Relaxed surfaces of LaTh3Co8 (P-4m2)

Miller indices refer to the conventional cell with roughly a = 4.0 Å, c = 13.8 Å. A slab's termination, or an adsorbate's site, needn't be the most stable one. Unless it was free, the lattice is the bulk crystal's, which may come from another functional.

A (112) slab (32 Co, 4 La and 12 Th atoms, net moment 33.4 μB), relaxed in r2SCAN:
48
Lattice="5.7701 0 0 0 14.6759 0 0 0 24.5249" pbc="T T F"
Co 5.576 10.125 7.938
Co 4.557 13.977 7.887
La 2.886 11.228 8.11
Co 0.114 2.795 8.176
Co 4.266 6.361 8.243
Th 1.427 0.347 8.333
Th 2.954 3.92 8.39
Th 1.381 7.455 8.419
Co 0.05 12.287 8.706
Co 4.266 1.311 8.844
Co 4.161 8.546 8.793
Co 0.192 4.952 8.909
Co 1.539 12.812 10.344
Co 2.838 1.789 10.519
Co 2.716 9.086 10.454
Co 1.549 5.43 10.628
Th 4.339 13.799 10.786
Th 0.03 2.821 10.926
La 5.707 10.146 10.866
Th 4.32 6.496 10.982
Co 1.43 0.181 11.308
Co 2.853 11.203 11.295
Co 2.959 3.865 11.443
Co 1.369 7.503 11.449
Co 0.074 0.602 13.082
Co 4.255 11.64 13.076
Co 4.315 4.287 13.217
Co 5.738 7.94 13.23
Th 1.435 12.647 13.543
Th 2.915 1.647 13.599
Th 1.454 5.344 13.739
La 2.822 8.997 13.659
Co 4.434 13.713 13.897
Co 5.723 2.678 14.006
Co 5.601 10.057 14.071
Co 4.424 6.331 14.181
Co 3.077 14.191 15.616
Co 1.381 3.156 15.681
Co 1.276 10.597 15.732
Co 2.935 6.857 15.819
Th 0.069 0.547 16.135
Th 4.266 11.688 16.105
Th 4.312 4.12 16.192
Co 2.999 1.672 16.349
Co 1.381 12.782 16.282
La 0.001 7.915 16.415
Co 1.672 5.166 16.638
Co 2.691 9.018 16.587

A (111) slab (32 Co, 4 La and 12 Th atoms, net moment 33.2 μB), relaxed in r2SCAN with the first 18 atoms held:
48
Lattice="5.7701 0 0 2.885 13.799 0 0 0 26.7122" pbc="T T F"
Co 5.77 4.275 11.354
Th 2.885 5.392 11.593
Co 5.77 6.508 11.831
Co 4.328 0.723 12.07
Th 1.443 1.788 12.297
Co 4.328 2.942 12.544
Co 2.885 10.837 12.757
La 5.77 11.989 13.003
Co 2.885 13.142 13.25
Co 7.213 7.238 13.463
Th 4.328 8.392 13.709
Co 7.213 9.456 13.937
Co 2.885 3.672 14.175
Th 5.77 4.788 14.414
Co 2.885 5.905 14.653
Co 1.443 0.12 14.891
Th 4.328 1.185 15.119
Co 1.443 2.338 15.365
Co 7.092 8.178 8.235
Th 4.29 9.294 8.208
Co 6.778 10.392 8.336
Th 5.856 5.927 8.812
Co 3.03 4.768 8.88
Co 3.111 7.03 9.121
Co 1.665 1.339 9.312
Th 4.305 2.462 9.551
Co 1.406 3.479 9.831
Co 5.584 11.476 9.906
La 2.83 12.599 10.052
Co 5.848 13.704 10.436
Co 4.382 7.877 10.741
Th 7.172 9.008 10.842
Co 4.219 10.105 11.088
Co 5.835 10.245 15.621
La 2.879 11.379 15.855
Co 5.657 12.503 16.109
Co 4.226 6.713 16.264
Th 7.214 7.781 16.5
Co 4.435 8.895 16.786
Co 5.847 3.125 16.934
Co 5.82 5.354 17.134
Th 2.908 4.232 17.17
Co 7.068 13.353 17.646
Th 1.392 0.711 17.827
Co 4.192 1.811 17.796
Co 3.044 9.795 18.324
La 5.768 10.854 18.697
Co 2.756 11.988 18.727

A (110) slab (32 Co, 4 La and 12 Th atoms, net moment 32.9 μB), relaxed in r2SCAN:
48
Lattice="5.7701 0 0 0 13.494 0 0 0 27.1802" pbc="T T F"
Co 4.739 2.536 7.936
Th 1.464 3.658 8.051
Co 4.409 4.719 8.301
La 2.951 0.028 9.099
Co 0.17 1.192 9.28
Th 5.642 6.803 9.348
Co 5.614 12.426 9.293
Co 2.604 5.655 9.416
Co 2.814 7.912 9.58
Co 1.584 2.26 10.681
Th 4.34 3.378 10.69
Th 1.447 10.113 10.708
Co 4.239 11.262 10.671
Co 4.431 9.014 10.757
Co 1.329 4.51 10.859
Co 2.942 1.143 12.136
Th 2.834 6.787 12.111
Co 2.832 12.358 12.095
La 0.012 13.483 12.069
Co 5.668 5.621 12.2
Co 5.757 7.88 12.207
Co 1.442 8.999 13.541
Th 4.323 10.169 13.524
Co 1.425 11.24 13.546
Co 4.31 2.254 13.634
Co 4.327 4.495 13.639
Th 1.438 3.325 13.657
Co 2.872 5.614 14.973
Co 2.783 7.873 14.98
Co 0.057 12.351 15.044
La 2.897 0.011 15.112
Co 5.717 1.136 15.085
Th 5.719 6.707 15.069
Co 4.214 8.984 16.322
Co 1.546 4.48 16.423
Co 1.354 2.233 16.509
Th 4.332 3.381 16.472
Th 1.455 10.116 16.49
Co 4.469 11.234 16.499
Co 5.699 5.582 17.6
Th 2.757 6.691 17.832
Co 5.489 7.839 17.764
Co 2.729 1.068 17.887
Co 3.055 12.303 17.9
La 0.066 13.466 18.081
Co 1.524 8.775 18.879
Th 4.349 9.836 19.129
Co 1.854 10.958 19.244

A (101) slab (24 Co, 3 La and 9 Th atoms, net moment 25.6 μB), relaxed in r2SCAN with the first 12 atoms held:
36
Lattice="4.0801 0 0 0 14.0974 0 0 0 26.3809" pbc="T T F"
Th 2.04 0.864 11.725
Th 0 7.919 11.727
Co 0 3.004 12.372
Co 2.04 10.017 12.362
Co 0 5.189 13.033
Co 2.04 12.273 13.044
Co 2.04 6.199 13.339
Co 0 13.329 13.363
Co 0 1.403 14.02
Co 2.04 8.371 13.995
Th 2.04 3.506 14.655
La 0 10.555 14.655
Th 2.04 2.106 8.058
Th 0 9.154 8.078
Co 0 4.17 8.634
Co 2.04 11.179 8.553
Co 2.04 13.52 9.035
Co 0 6.432 9.165
Co 0 0.476 9.297
Co 2.04 7.448 9.366
Co 2.04 9.573 10.118
Co 0 2.55 10.151
Th 2.04 4.756 10.726
La 0 11.824 10.693
Th 0 6.695 15.669
Th 2.04 13.683 15.688
Co 2.04 8.873 16.229
Co 0 1.817 16.253
Co 0 3.951 17.012
Co 2.04 10.968 17.086
Co 2.04 4.953 17.172
Co 0 12.054 17.293
Co 2.04 7.192 17.684
Co 0 0.218 17.779
Th 2.04 2.281 18.285
La 0 9.262 18.492
